Relaxed structures from a DFT study of SiMe3(NHSiMe3) adsorbed on bare β-Mo2N(001)

They can include metastable forms and reference structures, such as a clean host or a free molecule. Learned potentials proposed many of the starting structures, and made any amorphous part.

A slab (C6H19Mo64N33Si2), relaxed in rev-vdW-DF2 with the first 48 atoms held:
124
Lattice="12.0456 0 0 0 12.0456 0 0 0 30.078" pbc="T T F"
Mo 3.012 0 5.013
Mo 9.034 0 5.013
Mo 0 3.012 5.013
Mo 6.023 3.012 5.013
Mo 3.012 6.023 5.013
Mo 9.034 6.023 5.013
Mo 0 9.034 5.013
Mo 6.023 9.034 5.013
N 4.517 1.506 5.124
N 10.54 1.506 5.124
N 1.506 4.517 5.124
N 7.529 4.517 5.124
N 4.517 7.529 5.124
N 10.54 7.529 5.124
N 1.506 10.54 5.124
N 7.529 10.54 5.124
Mo 0 0 5.235
Mo 6.023 0 5.235
Mo 3.012 3.012 5.235
Mo 9.034 3.012 5.235
Mo 0 6.023 5.235
Mo 6.023 6.023 5.235
Mo 3.012 9.034 5.235
Mo 9.034 9.034 5.235
Mo 1.506 1.506 6.993
Mo 7.529 1.506 6.993
Mo 4.517 4.517 6.993
Mo 10.54 4.517 6.993
Mo 1.506 7.529 6.993
Mo 7.529 7.529 6.993
Mo 4.517 10.54 6.993
Mo 10.54 10.54 6.993
N 3.012 0 7.103
N 9.034 0 7.103
N 0 3.012 7.103
N 6.023 3.012 7.103
N 3.012 6.023 7.103
N 9.034 6.023 7.103
N 0 9.034 7.103
N 6.023 9.034 7.103
Mo 4.517 1.506 7.215
Mo 10.54 1.506 7.215
Mo 1.506 4.517 7.215
Mo 7.529 4.517 7.215
Mo 4.517 7.529 7.215
Mo 10.54 7.529 7.215
Mo 1.506 10.54 7.215
Mo 7.529 10.54 7.215
N 1.504 1.507 9.078
N 7.532 1.506 9.093
Mo 2.994 3.009 9.113
N 4.513 4.514 9.087
N 10.534 4.516 9.109
N 1.496 7.524 9.099
N 7.526 7.528 9.113
N 4.515 10.542 9.105
N 10.549 10.556 9.103
Mo 0.012 0.038 9.23
Mo 9.042 3.009 9.199
Mo 0 6.004 9.221
Mo 6.004 6.001 9.225
Mo 3.013 9.036 9.2
Mo 9.042 9.038 9.207
Mo 6.038 12.035 9.202
Mo 3.008 0 9.317
Mo 6.02 3.028 9.325
Mo 12.027 2.989 9.269
Mo 3.005 6.034 9.308
Mo 9.025 6.022 9.331
Mo 6.02 9.033 9.321
Mo 12.044 9.032 9.322
Mo 9.024 12.035 9.324
Mo 4.535 1.486 10.984
Mo 7.525 4.523 11.026
Mo 10.536 7.521 11.016
Mo 4.526 7.567 10.988
Mo 1.517 10.527 11.001
Mo 7.528 10.528 10.997
Mo 1.403 1.546 11.145
Mo 7.456 1.493 11.081
Mo 10.515 1.519 11.097
Mo 1.633 4.549 11.103
Mo 10.645 4.51 11.109
Mo 4.477 4.634 11.128
Mo 7.53 7.526 11.105
Mo 1.496 7.571 11.087
Mo 10.505 10.473 11.104
Mo 4.498 10.567 11.096
N 3.075 2.934 11.18
N 8.975 3.041 11.318
N 12.026 11.955 11.344
N 0.02 6.07 11.383
N 6.03 6.06 11.404
N 3.027 9.034 11.397
N 9.007 9.009 11.405
N 6.032 12.009 11.402
Si 11.976 2.744 12.982
C 2.872 4.993 13
H 2.112 1.084 13.098
H 4.003 4.891 13.148
N 10.482 1.718 13.35
H 9.702 2.392 13.387
H 10.088 10.355 13.435
H 2.647 5.972 13.451
H 7.772 0.13 13.74
C 1.359 1.649 13.721
H 2.528 4.2 13.682
H 11.782 10.847 13.818
H 10.758 4.667 14.055
C 11.717 4.152 14.248
H 0.457 4.915 14.199
C 10.747 10.849 14.186
H 0.923 0.861 14.349
H 1.989 2.308 14.336
Si 10.087 0.51 14.599
C 8.215 0.462 14.696
H 7.792 1.45 14.941
H 10.705 10.192 15.07
H 11.67 3.734 15.268
H 7.881 11.801 15.474
C 10.756 1.06 16.269
H 11.853 1.118 16.302
H 10.357 2.048 16.545
H 10.438 0.347 17.047

A slab (C6H19Mo64N33Si2), relaxed in vdW-DF2 with the first 48 atoms held:
124
Lattice="12.3616 0 0 0 12.3616 0 0 0 30.867" pbc="T T F"
Mo 3.091 0 5.144
Mo 9.271 0 5.144
Mo 0 3.091 5.144
Mo 6.181 3.091 5.144
Mo 3.091 6.181 5.144
Mo 9.271 6.181 5.144
Mo 0 9.271 5.144
Mo 6.181 9.271 5.144
N 4.635 1.545 5.259
N 10.817 1.545 5.259
N 1.545 4.635 5.259
N 7.726 4.635 5.259
N 4.635 7.726 5.259
N 10.817 7.726 5.259
N 1.545 10.817 5.259
N 7.726 10.817 5.259
Mo 0 0 5.372
Mo 6.181 0 5.372
Mo 3.091 3.091 5.372
Mo 9.271 3.091 5.372
Mo 0 6.181 5.372
Mo 6.181 6.181 5.372
Mo 3.091 9.271 5.372
Mo 9.271 9.271 5.372
Mo 1.545 1.545 7.177
Mo 7.726 1.545 7.177
Mo 4.635 4.635 7.177
Mo 10.817 4.635 7.177
Mo 1.545 7.726 7.177
Mo 7.726 7.726 7.177
Mo 4.635 10.817 7.177
Mo 10.817 10.817 7.177
N 3.091 0 7.29
N 9.271 0 7.29
N 0 3.091 7.29
N 6.181 3.091 7.29
N 3.091 6.181 7.29
N 9.271 6.181 7.29
N 0 9.271 7.29
N 6.181 9.271 7.29
Mo 4.635 1.545 7.404
Mo 10.817 1.545 7.404
Mo 1.545 4.635 7.404
Mo 7.726 4.635 7.404
Mo 4.635 7.726 7.404
Mo 10.817 7.726 7.404
Mo 1.545 10.817 7.404
Mo 7.726 10.817 7.404
N 7.732 1.545 9.345
N 1.552 1.55 9.343
Mo 3.073 3.093 9.316
N 4.634 4.627 9.343
Mo 9.283 3.077 9.446
N 10.803 4.627 9.362
N 1.533 7.715 9.353
N 7.725 7.721 9.373
Mo 3.091 9.275 9.447
N 4.635 10.818 9.36
N 10.832 10.842 9.361
Mo 0.009 0.055 9.507
Mo 12.332 3.056 9.539
Mo 6.167 6.15 9.481
Mo 12.357 6.16 9.471
Mo 9.282 9.27 9.455
Mo 6.202 12.348 9.452
Mo 6.185 3.114 9.615
Mo 3.079 6.181 9.595
Mo 9.272 6.179 9.626
Mo 6.177 9.267 9.61
Mo 12.352 9.26 9.604
Mo 3.071 12.349 9.606
Mo 9.252 12.342 9.615
Mo 4.628 1.531 11.278
Mo 7.739 4.623 11.334
Mo 10.817 7.719 11.324
Mo 4.645 7.776 11.289
Mo 1.557 10.8 11.31
Mo 7.724 10.797 11.303
Mo 7.612 1.503 11.388
Mo 10.77 1.562 11.424
N 3.152 3.001 11.434
Mo 10.988 4.636 11.415
Mo 1.726 4.67 11.41
Mo 4.638 4.784 11.432
Mo 7.73 7.723 11.418
Mo 1.535 7.777 11.393
Mo 10.761 10.739 11.405
Mo 4.603 10.853 11.404
Mo 1.383 1.567 11.451
N 9.204 3.116 11.601
N 0.04 6.242 11.697
N 6.21 6.234 11.725
N 9.239 9.239 11.723
N 3.109 9.268 11.705
N 12.321 12.231 11.674
N 6.176 12.308 11.718
C 2.912 5.078 13.397
Si 12.223 2.777 13.47
H 4.035 5.04 13.503
H 2.018 1.156 13.566
N 10.71 1.759 13.795
H 9.928 2.421 13.798
H 2.639 6.036 13.846
H 10.584 10.698 13.982
H 2.608 4.269 14.063
H 8.034 0.004 14.226
C 1.324 1.724 14.222
H 12.165 11.29 14.522
H 11.052 4.746 14.554
H 0.435 4.968 14.636
C 12.002 4.227 14.72
H 1.971 2.401 14.782
C 11.106 11.242 14.782
H 0.93 0.964 14.898
Si 10.325 0.572 15.092
C 8.442 0.418 15.153
H 7.964 1.388 15.326
H 11.992 3.83 15.741
H 11.009 10.622 15.68
H 8.141 12.116 15.97
C 10.918 1.228 16.769
H 12.004 1.334 16.826
H 10.475 2.204 16.99
H 10.612 0.54 17.564
